Computed properties of CsKNaLuF6 (I-4)

This crystal was modelled from Rb2NaLuF6 (I4/m; itself a constructed crystal) by replacing Rb by K, then replacing 50% of the K by Cs in an ordered pattern.

Structure relaxed by HSE06 in a DFT program. Relaxed separately: r2SCAN, r2SCAN+SOC and the hybrid HISS+SOC.

Computing times, on virtual CPUs of a shared Intel Xeon server
Method | k-points | One run
HSE06 | 4×4×4 | 2.6 min on 2 CPUs
r2SCAN | 6×6×6 | 4 min on 1 CPU
r2SCAN+SOC | 6×6×6 | 3.1 min on 4 CPUs
HISS+SOC | 3×3×3 | 3.9 min on 6 CPUs
One run is the wall time to compute the 10-atom cell from scratch, at fixed geometry with those k-points, plus any analysis of its bands, orbitals and charges, which differs between methods. Semilocal runs correct the energies, forces and stresses of HSE06 and HISS+SOC for a coarse k-mesh, and a single run's time leaves them out.

HISS is a doubly range-separated hybrid on PBE, with exact exchange only at middle range.

The crystal is tetragonal (I-4). Its primitive cell in extended XYZ format, in Å:
10
Lattice="-3.1355 3.1355 4.4925 3.1355 -3.1355 4.4925 3.1355 3.1355 -4.4925" pbc="T T T"
F 0 0 2.351
F 0 0 6.634
F 1.418 1.868 -0.142
F 1.717 1.267 4.35
F 4.403 1.418 0.142
F -1.267 1.717 4.635
Na 0 0 0
Cs 0 3.135 2.246
K 3.135 0 2.246
Lu 0 0 4.492

K has 8 F at 2.84 to 3.14 Å; Na has 6 F at 2.35 Å; Lu has 6 F at 2.14 Å.

At 0 K, HSE06 finds a vibration that is very soft or unstable.

Property | HSE06 | r2SCAN | r2SCAN+SOC | HISS+SOC
Band gap (eV) | 8.58 | 6.63 | 5.99 | 9.47
Formation energy (eV/atom) | −3.431 | −3.568 | −3.565 | n/a
Volume per atom (Å³) | 17.67 | 17.09 | 17.08 | 17.43
Harmonic-mean electron mass (m_e) | n/a | 0.505 | 0.505 | 0.511

In HSE06 the gap is direct.